Relaxed crystal structures

CuGaGeS4 (I-4), relaxed in HSE06:
{"group": "I-4", "cell": {"a": 5.294, "c": 10.231}, "sites": [["Cu", "2a", 0, 0, 0], ["Ga", "2c", 0, 0.5, 0.25], ["Ge", "2b", 0, 0, 0.5], ["S", "8g", 0.2354, 0.2477, 0.628]]}
